Relaxed crystal structures

K6PdAs2 (R-3m), relaxed in r2SCAN+rVV10:
{"group": "R-3m", "cell": {"a": 5.661, "c": 30.523}, "sites": [["K", "6c", 0, 0, 0.191], ["K", "6c", 0, 0, 0.301], ["K", "6c", 0, 0, 0.4143], ["Pd", "3a", 0, 0, 0], ["As", "6c", 0, 0, 0.0831]]}

K2PdAs2 (Cmcm), relaxed in r2SCAN+rVV10:
{"group": "Cmcm", "cell": {"a": 10.086, "b": 8.146, "c": 6.366}, "sites": [["K", "8g", 0.2019, 0.5612, 0.25], ["Pd", "4c", 0, 0.9602, 0.25], ["As", "8f", 0, 0.2338, 0.0564]]}

K4PdPtAs4 (C2/m), relaxed in r2SCAN+rVV10:
{"group": "C2/m", "cell": {"a": 14.255, "b": 6.409, "c": 5.99, "beta": 90.35}, "sites": [["K", "4i", 0.2037, 0, 0.2506], ["K", "4i", 0.5825, 0, 0.2538], ["Pd", "2a", 0, 0, 0], ["Pt", "2c", 0, 0, 0.5], ["As", "8j", 0.8872, 0.1888, 0.2495]]}

K2PdSe2 (Cmc21), relaxed in r2SCAN+rVV10:
{"group": "Cmc2_1", "cell": {"a": 3.76, "b": 11.884, "c": 12.206}, "sites": [["K", "4a", 0, 0.4294, 0.138], ["K", "4a", 0, 0.8239, 0.8507], ["Pd", "4a", 0, 0.1296, 0.0095], ["Se", "4a", 0, 0.7084, 0.1192], ["Se", "4a", 0, 0.5497, 0.9002]]}

K2PdSe2 (C2/m), relaxed in r2SCAN+rVV10:
{"group": "C2/m", "cell": {"a": 11.783, "b": 3.77, "c": 6.544, "beta": 104.08}, "sites": [["K", "4i", 0.3409, 0, 0.2742], ["Pd", "2a", 0, 0, 0], ["Se", "4i", 0.6089, 0, 0.2092]]}
